Relaxed point defects in Zr2ON2 (C2/m)

Each is one defect in a periodic cell, named by the atoms that it adds and removes. Nearby atoms may have rearranged, and its site needn't be the most stable one. Unless it was free, the lattice is the bulk crystal's, which may come from another functional.

One interstitial S atom (N30O15SZr30, charge +1, atomic moments summing to 0.7 μB), loosely relaxed in r2SCAN:
76
Lattice="5.353 1.648 8.105 1.4864 6.592 -8.0986 -6.8394 8.24 -0.0064" pbc="T T T"
Zr -2.88 11.558 -7.084
Zr 0.782 8.233 -6.554
N -3.904 13.183 -5.85
N 0.536 6.511 -5.415
N 0.496 9.849 -5.289
O -1.927 8.168 -4.991
O -1.881 11.508 -4.998
Zr 2.577 6.525 -4.267
Zr -3.903 11.511 -4.251
S 0.762 4.429 -4.077
Zr -0.978 6.514 -3.878
Zr -1.023 9.81 -3.805
Zr -1.011 13.206 -3.804
O 3.446 8.196 -3.092
O -3.308 9.856 -3.094
O -3.237 13.205 -3.108
N 1.016 3.395 -2.801
N 0.987 9.858 -2.761
N 1.015 6.545 -2.733
N -1.432 4.979 -2.259
N -1.291 8.166 -2.321
N -1.298 11.513 -2.289
N -1.181 14.864 -2.308
Zr 0.721 8.218 -1.538
Zr -6.172 9.921 -1.547
Zr 0.707 11.511 -1.527
Zr 0.565 5.027 -1.302
Zr -2.519 6.611 -1.127
Zr 4.362 8.249 -1.093
Zr -2.441 13.19 -1.053
Zr -2.44 9.91 -1.044
N 2.421 4.953 -0.309
N -4.452 6.633 -0.283
N 2.419 8.24 -0.266
N -4.423 9.926 -0.325
N 2.426 11.523 -0.28
O -6.815 8.303 -0.087
O -0.056 3.32 0.007
O 0.035 6.617 0.047
O -0.026 9.933 0.017
O 0.062 13.154 -0.001
N -2.421 4.984 0.301
N 4.449 6.595 0.303
N -2.395 8.252 0.263
N 4.437 9.869 0.294
N -2.405 11.567 0.322
Zr 2.458 3.302 1.057
Zr 2.474 6.603 1.069
Zr -4.305 8.269 1.087
Zr 2.504 9.88 1.096
Zr -0.493 14.921 1.215
Zr -0.716 8.276 1.539
Zr -0.668 11.557 1.543
Zr -0.782 4.939 1.624
N 1.306 1.628 2.299
N 1.259 4.925 2.302
N 1.285 8.274 2.315
N 1.352 11.557 2.329
N -0.993 6.629 2.78
N -0.992 9.936 2.758
N -1.014 13.281 2.765
O 3.331 3.283 3.09
O 3.252 6.623 3.132
O -3.402 8.265 3.091
Zr 1.021 3.243 3.835
Zr 1.005 6.606 3.804
Zr 1.057 9.91 3.821
Zr -2.544 9.896 4.244
Zr 3.934 4.918 4.263
O 1.917 4.926 4.991
O 1.638 8.263 5.133
N -0.511 10.029 5.249
N -0.512 6.515 5.289
N 4.003 3.325 5.789
Zr -0.562 8.282 6.353
Zr 2.88 4.958 7.091

One interstitial S atom (N30O15SZr30, charge +3, atomic moments summing to 0.7 μB), loosely relaxed in r2SCAN:
76
Lattice="5.353 1.648 8.105 1.4864 6.592 -8.0986 -6.8394 8.24 -0.0064" pbc="T T T"
Zr -2.89 11.531 -7.017
Zr 0.734 8.226 -6.531
N -3.954 13.123 -5.747
N 0.559 6.502 -5.415
N 0.539 9.86 -5.306
O -1.752 11.513 -5.065
O -1.817 8.173 -5.048
Zr 2.572 6.55 -4.267
S 0.785 4.136 -4.091
Zr -3.547 11.509 -3.993
Zr -0.926 6.515 -3.872
Zr -0.962 9.764 -3.812
Zr -0.971 13.277 -3.809
O 3.439 8.225 -3.081
O -3.251 9.723 -3.064
O -3.22 13.322 -3.073
N 1.28 3.322 -2.791
N 0.959 9.86 -2.752
N 1.04 6.553 -2.732
N -1.407 11.516 -2.397
N -1.397 4.96 -2.312
N -1.253 8.116 -2.342
N -1.158 14.904 -2.324
Zr 0.744 8.22 -1.541
Zr -6.19 9.895 -1.534
Zr 0.691 11.521 -1.527
Zr 0.614 5.039 -1.357
Zr -2.546 6.597 -1.126
Zr 4.366 8.254 -1.091
Zr -2.411 9.89 -1.016
Zr -2.402 13.21 -1.007
N 2.437 4.971 -0.314
N 2.421 8.274 -0.251
N -4.419 9.885 -0.329
N 2.382 11.53 -0.268
N -4.502 6.615 -0.205
O 0.038 3.351 0.004
O 0.098 6.564 0.045
O -0.102 9.932 -0.024
O -0.046 13.135 -0.002
N -2.389 8.21 0.246
N 4.456 9.906 0.237
N -2.413 4.976 0.275
N 4.447 6.628 0.317
N -2.423 11.553 0.32
Zr 2.412 3.295 1.009
Zr 2.445 6.622 1.053
Zr -4.298 8.279 1.094
Zr 2.54 9.893 1.105
Zr -0.503 14.935 1.244
Zr -0.718 8.291 1.539
Zr -0.673 11.529 1.527
Zr -0.788 4.954 1.615
N 1.267 1.61 2.298
N 1.276 8.32 2.325
N 1.312 4.947 2.36
N 1.328 11.619 2.405
N -0.999 9.934 2.75
N -0.961 6.651 2.764
N -1.259 13.21 2.752
O 3.27 3.209 3.051
O 3.233 6.724 3.133
O -3.39 8.277 3.071
Zr 0.986 3.224 3.82
Zr 0.96 6.654 3.809
Zr 1.022 9.946 3.812
Zr 3.663 4.928 4.087
Zr -2.554 9.937 4.25
O 1.807 4.948 5.03
O 1.543 8.272 5.188
N -0.552 6.521 5.303
N -0.534 10.054 5.26
N 4.031 3.418 5.709
Zr -0.533 8.298 6.353
Zr 2.863 4.974 7.041
O 5.331 1.703 8.038

One interstitial Ni atom (N30NiO15Zr30, charge +2), loosely relaxed in r2SCAN:
76
Lattice="5.353 1.648 8.105 1.4864 6.592 -8.0986 -6.8394 8.24 -0.0064" pbc="T T T"
Zr -2.865 11.541 -7.049
Zr 0.75 8.158 -6.491
N -3.93 13.183 -5.809
N 0.493 6.437 -5.273
N 0.504 9.823 -5.301
O -1.974 8.249 -5.029
O -1.887 11.504 -5.01
Zr 2.775 6.616 -4.26
Zr -4.061 11.51 -4.244
Ni 0.75 4.942 -4.059
Zr -1.27 6.617 -3.864
Zr -1.036 9.862 -3.82
Zr -1.015 13.185 -3.821
O 3.451 8.245 -3.065
O -3.365 9.877 -3.079
O -3.236 13.189 -3.118
N 1.004 3.448 -2.842
N 1.007 6.426 -2.846
N 0.998 9.857 -2.775
N -1.409 4.944 -2.294
N -1.27 8.196 -2.337
N -1.279 11.508 -2.314
N -1.234 14.86 -2.313
Zr 0.773 8.159 -1.644
Zr -6.088 9.969 -1.62
Zr 0.709 11.494 -1.523
Zr 0.585 4.944 -1.367
Zr -2.472 6.581 -1.058
Zr -2.438 13.185 -1.061
Zr 4.397 8.239 -1.049
Zr -2.423 9.897 -1.044
N 2.42 4.942 -0.31
N -4.423 6.591 -0.297
N 2.412 8.223 -0.306
N -4.417 9.911 -0.317
N 2.42 11.528 -0.274
O -0.016 3.284 -0.002
O 0.012 6.587 -0.014
O -6.808 8.254 -0.013
O 0.002 9.884 -0.009
O 0.008 13.179 0.012
N -2.403 4.944 0.294
N 4.437 6.591 0.307
N -2.405 8.242 0.271
N 4.432 9.862 0.31
N -2.398 11.552 0.298
Zr 2.46 3.296 1.047
Zr -4.349 8.249 1.027
Zr 2.445 9.874 1.038
Zr 2.458 6.589 1.05
Zr -0.565 14.831 1.349
Zr -0.691 8.28 1.515
Zr -0.78 4.922 1.63
Zr -0.759 11.618 1.636
N 1.3 1.621 2.32
N 1.26 4.916 2.304
N 1.297 8.265 2.307
N 1.286 11.578 2.335
N -0.975 6.622 2.77
N -0.98 9.916 2.766
N -1.002 13.35 2.829
O 3.402 3.288 3.07
O 3.251 6.587 3.118
O -3.41 8.275 3.104
Zr 1.048 3.285 3.829
Zr 1.035 6.589 3.816
Zr 1.053 9.909 3.811
Zr 4.08 4.917 4.258
Zr -2.515 9.898 4.26
O 1.943 4.907 4.989
O 1.898 8.27 5.013
N -0.492 6.558 5.321
N -0.487 9.955 5.292
N 4.069 3.321 5.782
Zr -0.678 8.262 6.456
Zr 2.881 4.938 7.069

One interstitial Ni atom (N30NiO15Zr30, charge +4), loosely relaxed in r2SCAN:
76
Lattice="5.353 1.648 8.105 1.4864 6.592 -8.0986 -6.8394 8.24 -0.0064" pbc="T T T"
Zr -2.896 11.568 -7.059
Zr 0.768 8.205 -6.587
N -3.998 13.189 -5.807
N 0.482 6.543 -5.399
N 0.504 9.805 -5.338
O -1.831 11.517 -5.071
O -2.019 8.209 -4.975
Zr 2.475 6.52 -4.355
Zr -4.281 11.547 -4.24
Zr -1.022 6.548 -3.874
Zr -1.116 13.149 -3.872
Zr -0.998 9.893 -3.826
O -3.332 13.173 -3.175
O -3.294 9.956 -3.06
N 1.001 6.439 -2.887
O 3.168 8.237 -2.926
N 0.971 3.204 -2.803
N 1.006 10.063 -2.843
N -1.297 4.899 -2.367
N -1.069 8.223 -2.32
N -1.319 11.553 -2.287
N -1.417 14.859 -2.274
Zr 1.11 8.244 -1.929
Zr 0.714 4.877 -1.584
Zr 0.633 1.696 -1.487
Zr 0.664 11.607 -1.512
Zr -2.444 6.531 -1.12
Zr -2.436 13.155 -1.059
Zr -2.375 9.926 -1.031
Zr 4.352 8.216 -0.879
N 2.439 4.853 -0.318
N -4.433 6.653 -0.344
N -4.393 9.817 -0.336
N 2.362 11.555 -0.27
O -0.034 6.254 -0.067
N 2.104 8.174 -0.074
O 6.656 8.253 -0.127
O -0.019 13.338 -0.114
O -0.007 3.175 -0.041
O -0.02 10.063 0.097
N -2.451 4.921 0.226
N -2.281 8.206 0.246
N 4.376 6.558 0.338
N 4.315 9.877 0.341
N -2.37 11.501 0.389
Zr -0.282 8.077 0.764
Zr 2.467 3.224 1.038
Zr -4.226 8.226 1.032
Zr 2.481 6.415 1.082
Zr 2.361 9.988 1.107
Zr -0.674 14.763 1.487
Zr -0.83 4.936 1.576
Zr -0.8 11.401 1.85
N 1.348 1.565 2.336
N 1.239 4.921 2.289
N 1.279 11.588 2.338
N 0.881 8.463 2.505
N -0.969 6.675 2.639
N -1.018 13.199 2.767
O -3.055 8.337 3.023
O 3.33 3.292 3.093
O 3.256 6.636 3.081
Ni -1.009 8.491 3.061
N -0.871 10.25 3.707
Zr 1.028 3.36 3.759
Zr 1.033 6.593 3.849
Zr 1.361 9.958 4.021
Zr 4.223 4.944 4.261
Zr -2.929 9.941 4.43
O 1.93 4.977 4.981
O 2.002 8.234 5.031
N -0.635 9.937 5.086
N -0.577 6.644 5.263
N 3.942 3.312 5.826
Zr -0.841 8.244 6.519
Zr 2.816 4.918 7.014

One interstitial Ni atom (N30NiO15Zr30, charge -2), loosely relaxed in r2SCAN:
76
Lattice="5.353 1.648 8.105 1.4864 6.592 -8.0986 -6.8394 8.24 -0.0064" pbc="T T T"
O 1.461 6.615 -8.073
Zr -3.004 11.584 -7.025
Zr 0.738 8.238 -6.519
N -4.114 13.186 -5.785
N 0.455 6.601 -5.317
N 0.475 9.917 -5.333
O -1.965 8.257 -5.006
O -2.103 11.463 -4.917
Zr 2.576 6.595 -4.269
Zr -4.275 11.525 -4.253
Zr -1.11 13.168 -3.894
Zr -1.105 6.588 -3.842
Zr -1.105 9.903 -3.831
O 3.388 8.283 -3.06
O -3.439 9.84 -3.06
O -3.399 13.169 -3.09
N 0.959 3.286 -2.782
N 0.978 6.583 -2.807
N 0.97 9.898 -2.795
N -1.315 4.957 -2.305
N -1.304 8.217 -2.306
N -1.344 11.489 -2.267
N -1.389 14.86 -2.298
Zr 0.737 4.951 -1.586
Zr 0.751 8.233 -1.602
Zr -6.141 9.881 -1.571
Zr 0.696 11.538 -1.566
Zr -2.576 6.587 -1.14
Zr 4.359 8.26 -1.062
Zr -2.448 13.166 -1.1
Zr -2.476 9.848 -1.037
N -4.543 6.586 -0.404
N 2.429 4.908 -0.305
N 2.413 8.276 -0.291
N -4.446 9.886 -0.299
N 2.381 11.538 -0.302
O -0.014 3.316 -0.011
O 0.202 6.578 0.002
O -0.023 9.862 -0.027
O -0.052 13.17 0.007
N -2.461 5.016 0.333
N 4.4 6.599 0.288
N -2.461 8.158 0.327
N 4.419 9.923 0.295
N -2.421 11.503 0.304
Zr 2.438 6.588 1.029
Zr -4.491 8.18 1.049
Zr 2.48 3.271 1.061
Zr 2.47 9.916 1.079
Zr -0.599 4.884 1.48
Ni -2.406 6.584 1.523
Zr -0.6 8.301 1.468
Zr 6.049 6.591 1.591
Zr -0.758 11.551 1.579
N 1.261 1.671 2.329
N 1.352 4.928 2.325
N 1.347 8.267 2.303
N 1.265 11.517 2.306
N -0.941 6.599 2.747
N -1.014 9.862 2.751
N -1.034 13.177 2.794
O 3.384 3.28 3.104
O 3.377 6.592 3.086
O -3.574 8.282 3.149
Zr 1.062 3.316 3.849
Zr 1.022 6.599 3.803
Zr 1.037 9.891 3.843
Zr -2.602 9.86 4.245
Zr 4.233 4.942 4.284
O 1.944 4.971 5.014
O 1.926 8.24 4.959
N -0.543 6.583 5.299
N -0.548 9.888 5.295
N 4.027 3.306 5.793
Zr -0.846 8.228 6.5
Zr 2.853 4.991 7.071

One interstitial Ni atom (N30NiO15Zr30, charge -1, atomic moments summing to 0.7 μB), loosely relaxed in r2SCAN:
76
Lattice="5.353 1.648 8.105 1.4864 6.592 -8.0986 -6.8394 8.24 -0.0064" pbc="T T T"
Zr -2.964 11.57 -7.055
Zr 0.778 8.235 -6.531
N -4.082 13.183 -5.784
N 0.5 6.598 -5.323
N 0.516 9.91 -5.335
O -1.921 8.259 -5.011
O -2.04 11.497 -4.943
Zr 2.599 6.595 -4.274
Zr -4.25 11.528 -4.257
Zr -1.06 6.593 -3.856
Zr -1.063 13.173 -3.863
Zr -1.066 9.903 -3.847
O 3.426 8.269 -3.074
O -3.398 9.854 -3.072
O -3.402 13.169 -3.079
N 0.988 3.291 -2.792
N 1.007 6.593 -2.814
N 0.999 9.9 -2.799
N -1.281 4.961 -2.305
N -1.277 8.224 -2.309
N -1.299 11.514 -2.294
N -1.34 14.84 -2.322
Zr 0.774 4.958 -1.591
Zr 0.773 8.237 -1.597
Zr -6.114 9.889 -1.576
Zr 0.73 11.54 -1.565
Zr -2.535 6.588 -1.151
Zr 4.386 8.259 -1.075
Zr -2.445 13.167 -1.089
Zr -2.438 9.85 -1.045
N -4.505 6.586 -0.391
N 2.447 4.91 -0.291
N 2.443 8.279 -0.292
N -4.413 9.888 -0.305
N 2.421 11.535 -0.295
O 0.018 0.021 0.012
O 0.013 3.307 -0.016
O 0.225 6.584 -0.003
O -0.007 9.87 -0.035
O 0.005 13.164 0.017
N -2.432 5.01 0.33
N 4.437 6.595 0.268
N -2.433 8.168 0.322
N 4.458 9.913 0.285
N -2.388 11.512 0.287
Zr 2.473 6.594 1.034
Zr -4.453 8.199 1.023
Zr 2.513 3.272 1.069
Zr 2.517 9.911 1.079
Zr -0.565 4.877 1.479
Ni -2.355 6.588 1.502
Zr -0.565 8.307 1.47
Zr 6.09 6.587 1.582
Zr -0.716 11.551 1.566
N 1.302 1.662 2.322
N 1.384 4.932 2.33
N 1.382 8.261 2.308
N 1.301 11.523 2.314
N -0.921 6.595 2.755
N -0.977 9.864 2.75
N -0.994 13.174 2.787
O 3.425 3.28 3.096
O 3.429 6.594 3.081
O -3.517 8.257 3.132
Zr 1.054 6.596 3.809
Zr 1.074 9.895 3.843
Zr 1.092 3.312 3.854
Zr -2.563 9.869 4.228
Zr 4.276 4.945 4.272
O 1.97 4.969 5.018
O 1.95 8.242 4.964
N -0.509 6.59 5.304
N -0.514 9.895 5.29
N 4.054 3.303 5.786
Zr -0.812 8.243 6.501
Zr 2.899 4.985 7.059

One interstitial Ni atom (N30NiO15Zr30, charge +1, atomic moments summing to 1 μB), relaxed in r2SCAN:
76
Lattice="5.353 1.648 8.105 1.4864 6.592 -8.0986 -6.8394 8.24 -0.0064" pbc="T T T"
Zr -2.869 11.543 -7.046
Zr 0.762 8.174 -6.514
N -3.954 13.181 -5.809
N 0.478 6.503 -5.313
N 0.502 9.841 -5.307
O -1.971 8.25 -5.026
O -1.904 11.512 -5.01
Zr 2.731 6.619 -4.254
Zr -4.109 11.507 -4.247
Ni 0.752 4.942 -4.057
Zr -1.223 6.618 -3.862
Zr -1.038 9.871 -3.826
Zr -1.028 13.184 -3.824
O 3.462 8.25 -3.072
O -3.363 9.875 -3.084
O -3.255 13.187 -3.114
N 1.025 3.384 -2.795
N 1.022 6.506 -2.802
N 1 9.869 -2.776
N -1.385 4.945 -2.298
N -1.282 8.211 -2.334
N -1.279 11.513 -2.316
N -1.249 14.854 -2.315
Zr 0.752 8.183 -1.605
Zr -6.098 9.953 -1.599
Zr 0.717 11.507 -1.536
Zr 0.625 4.948 -1.415
Zr -2.469 6.581 -1.064
Zr 4.389 8.242 -1.056
Zr -2.438 9.888 -1.054
Zr -2.446 13.183 -1.063
N 2.423 4.942 -0.295
N -4.419 6.589 -0.301
N 2.417 8.232 -0.291
N -4.417 9.9 -0.304
N 2.422 11.533 -0.278
O -0.015 3.294 -0.007
O 0.007 6.589 -0.007
O -6.807 8.24 -0.007
O 0.004 9.884 -0.007
O 0.01 13.182 0.003
N -2.406 4.944 0.291
N 4.433 6.592 0.294
N -2.405 8.239 0.273
N 4.434 9.873 0.297
N -2.4 11.543 0.285
Zr -4.355 8.24 1.035
Zr 2.457 9.885 1.049
Zr 2.467 3.292 1.054
Zr 2.462 6.59 1.056
Zr -0.608 14.828 1.403
Zr -0.7 8.268 1.529
Zr -0.763 4.924 1.609
Zr -0.736 11.593 1.599
N 1.306 1.627 2.319
N 1.268 4.92 2.308
N 1.296 8.261 2.31
N 1.299 11.563 2.329
N -0.979 6.611 2.773
N -0.983 9.905 2.769
N -1.011 13.268 2.792
O 3.392 3.283 3.074
O 3.271 6.589 3.11
O -3.419 8.266 3.102
Zr 1.051 3.286 3.831
Zr 1.045 6.591 3.818
Zr 1.056 9.903 3.819
Zr 4.124 4.916 4.253
Zr -2.52 9.895 4.26
O 1.948 4.916 4.99
O 1.918 8.262 5.007
N -0.491 6.57 5.319
N -0.485 9.935 5.299
N 4.064 3.315 5.779
Zr -0.703 8.26 6.48
Zr 2.886 4.943 7.057

One interstitial Ni atom (N30NiO15Zr30, charge +3, atomic moments summing to 0.8 μB), loosely relaxed in r2SCAN:
76
Lattice="5.353 1.648 8.105 1.4864 6.592 -8.0986 -6.8394 8.24 -0.0064" pbc="T T T"
Zr -2.864 11.519 -7.055
Zr 0.755 8.162 -6.491
N -3.966 13.182 -5.777
N 0.49 6.433 -5.274
N 0.503 9.825 -5.303
O -1.972 8.258 -5.032
O -1.895 11.518 -5.025
Zr 2.787 6.638 -4.234
Zr -4.05 11.493 -4.224
Ni 0.753 4.943 -4.059
Zr -1.283 6.631 -3.881
Zr -1.035 9.872 -3.823
Zr -1.007 13.184 -3.823
O 3.45 8.257 -3.059
O -3.363 9.867 -3.076
O -3.237 13.19 -3.116
N 1.008 3.451 -2.84
N 1.009 6.423 -2.843
N 0.994 9.859 -2.775
N -1.376 4.945 -2.326
N -1.268 8.198 -2.34
N -1.285 11.511 -2.316
N -1.238 14.86 -2.312
Zr 0.775 8.164 -1.643
Zr -6.091 9.965 -1.621
Zr 0.703 11.494 -1.523
Zr 0.613 4.945 -1.35
Zr -2.473 6.603 -1.055
Zr 4.401 8.241 -1.052
Zr -2.432 13.178 -1.066
Zr -2.417 9.901 -1.046
N 2.424 4.944 -0.308
N -4.429 6.593 -0.271
N 2.416 8.222 -0.304
N -4.417 9.91 -0.318
N 2.421 11.528 -0.278
O -0.013 3.282 -0.005
O 0.013 6.59 -0.018
O -6.809 8.254 -0.01
O 0.005 9.884 -0.007
O 0.005 13.18 0.013
N -2.398 4.941 0.265
N 4.432 6.59 0.306
N -2.404 8.244 0.274
N 4.434 9.865 0.312
N -2.398 11.551 0.298
Zr -4.356 8.273 1.024
Zr 2.44 9.871 1.04
Zr 2.456 3.296 1.05
Zr 2.448 6.593 1.058
Zr -0.596 14.831 1.332
Zr -0.685 8.279 1.516
Zr -0.782 4.923 1.626
Zr -0.759 11.612 1.637
N 1.3 1.622 2.323
N 1.259 4.914 2.306
N 1.303 8.264 2.309
N 1.285 11.578 2.337
N -0.975 6.621 2.767
N -0.977 9.914 2.767
N -1 13.354 2.828
O 3.406 3.277 3.062
O 3.253 6.586 3.114
O -3.421 8.262 3.101
Zr 1.041 3.289 3.833
Zr 1.026 6.59 3.817
Zr 1.052 9.901 3.815
Zr 4.069 4.899 4.238
Zr -2.509 9.892 4.258
O 1.949 4.917 4.991
O 1.905 8.259 5.023
N -0.493 6.56 5.325
N -0.486 9.952 5.294
N 4.07 3.319 5.777
Zr -0.681 8.261 6.461
Zr 2.888 4.914 7.067

One interstitial Ni atom (N60NiO30Zr60), relaxed in r2SCAN:
151
Lattice="-5.353 8.24 -8.105 -5.353 -8.24 -8.105 -13.6787 0 -0.0128" pbc="T T T"
N -19.955 0.018 -15.947
Zr -21.921 0.014 -15.171
Zr -18.264 -0.013 -14.664
N -9.406 -1.645 -13.894
N -16.248 -0.007 -13.89
N -9.421 1.648 -13.898
N -18.553 -1.651 -13.455
N -18.528 1.653 -13.451
N -11.7 -0.009 -13.436
O -14.148 -1.655 -13.126
O -20.989 0.014 -13.148
O -14.126 1.624 -13.125
Zr -9.626 -3.296 -12.389
Zr -16.489 -1.649 -12.384
Zr -9.644 0.002 -12.375
Zr -16.458 1.636 -12.356
Zr -9.635 3.298 -12.37
Zr -13.256 -3.297 -11.977
Zr -20.121 -1.64 -11.99
Zr -13.261 -0.008 -11.953
Zr -20.109 1.66 -11.99
Zr -13.264 3.294 -11.965
O -8.767 -4.956 -11.207
O -15.611 -3.297 -11.247
O -8.768 -1.637 -11.206
O -15.587 -0.019 -11.2
O -8.768 1.647 -11.198
O -15.586 3.292 -11.197
O -8.771 4.943 -11.185
N -18.069 -4.952 -10.928
N -11.187 -3.298 -10.924
N -18.069 -1.645 -10.927
N -11.206 0 -10.904
N -18.039 1.647 -10.913
N -11.209 3.291 -10.898
N -18.03 4.941 -10.889
N -20.376 -3.296 -10.479
N -20.34 0.01 -10.464
N -13.481 -4.924 -10.423
N -13.481 -1.669 -10.423
N -13.492 1.633 -10.434
N -20.326 3.296 -10.441
N -13.487 4.943 -10.447
Zr -18.329 -6.597 -9.695
Zr -11.44 -4.932 -9.698
Zr -18.371 -3.299 -9.719
Zr -11.441 -1.664 -9.697
Zr -18.329 0 -9.695
Zr -11.476 1.646 -9.679
Zr -18.308 3.29 -9.68
Zr -11.478 4.941 -9.683
Zr -18.307 6.593 -9.68
Zr -14.736 -3.297 -9.251
Zr -14.656 -6.559 -9.155
Zr -7.819 -4.954 -9.189
Zr -7.819 -1.64 -9.189
Zr -14.656 -0.035 -9.155
Zr -7.825 1.655 -9.19
Zr -14.656 3.285 -9.185
Zr -7.833 4.942 -9.173
Zr -14.656 6.601 -9.184
N -16.712 -3.296 -8.484
N -16.628 -6.59 -8.419
N -9.766 -4.974 -8.393
N -9.766 -1.618 -8.393
N -16.628 -0.002 -8.42
N -9.785 1.653 -8.387
N -16.616 3.287 -8.397
N -9.792 4.944 -8.386
N -16.616 6.601 -8.397
O -12.189 -6.589 -8.119
O -5.371 -4.955 -8.116
O -11.996 -3.297 -8.108
O -5.371 -1.638 -8.115
O -12.188 -0.004 -8.12
O -19.027 1.651 -8.127
O -12.206 3.289 -8.121
O -19.013 4.944 -8.119
O -12.206 6.597 -8.121
N -7.768 -3.297 -7.862
N -14.604 4.943 -7.855
N -7.751 -6.608 -7.847
N -14.634 -4.887 -7.787
N -14.633 -1.706 -7.788
N -7.752 0.014 -7.847
N -14.603 1.629 -7.843
N -7.764 3.299 -7.837
N -7.764 6.587 -7.838
Zr -16.657 -4.925 -7.095
Zr -9.729 -3.295 -7.079
Zr -16.657 -1.666 -7.096
Zr -16.568 1.635 -7.066
Zr -16.564 4.944 -7.072
Zr -9.69 -6.605 -7.04
Zr -9.69 0.015 -7.04
Zr -9.722 3.3 -7.047
Zr -9.722 6.589 -7.047
Zr -12.768 -5.013 -6.608
Ni -14.56 -3.296 -6.61
Zr -12.769 -1.576 -6.606
Zr -12.911 1.663 -6.561
Zr -6.062 3.298 -6.562
Zr -12.913 4.945 -6.575
Zr -6.062 6.592 -6.562
Zr -6.078 -6.599 -6.55
Zr -6.112 -3.295 -6.538
Zr -6.078 0.009 -6.549
N -10.825 -4.957 -5.765
N -4.097 -3.297 -5.793
N -10.826 -1.636 -5.765
N -4.068 -0.001 -5.794
N -10.895 1.654 -5.785
N -4.053 3.292 -5.789
N -10.905 4.943 -5.802
N -13.2 3.302 -5.351
N -6.356 -4.952 -5.33
N -13.141 -3.293 -5.333
N -6.355 -1.638 -5.329
N -13.175 -0.001 -5.347
N -6.347 1.66 -5.33
N -6.341 4.946 -5.342
O -15.642 4.944 -5.05
O -15.698 -4.937 -4.991
O -8.765 -3.296 -5.038
O -15.698 -1.657 -4.993
O -8.773 0.022 -5.019
O -15.636 1.633 -5.044
O -8.795 3.302 -5.02
Zr -11.12 -3.296 -4.28
Zr -4.282 -1.651 -4.265
Zr -11.104 0.012 -4.25
Zr -4.291 1.645 -4.27
Zr -11.136 3.297 -4.279
Zr -7.91 -1.649 -3.859
Zr -14.756 -0.015 -3.886
Zr -14.768 3.286 -3.886
Zr -14.738 -3.297 -3.823
Zr -7.908 1.654 -3.847
O -10.234 -1.646 -3.092
O -3.414 -0.001 -3.094
O -10.234 1.665 -3.094
N -5.856 -1.648 -2.793
N -12.686 -0.004 -2.807
N -5.852 1.642 -2.798
N -14.987 1.636 -2.36
N -14.973 -1.65 -2.337
N -8.14 0.013 -2.328
Zr -6.123 -0.002 -1.573
Zr -2.472 -0.01 -1.085
N -4.432 -0.005 -0.282
O -13.674 -0.004 -0.023
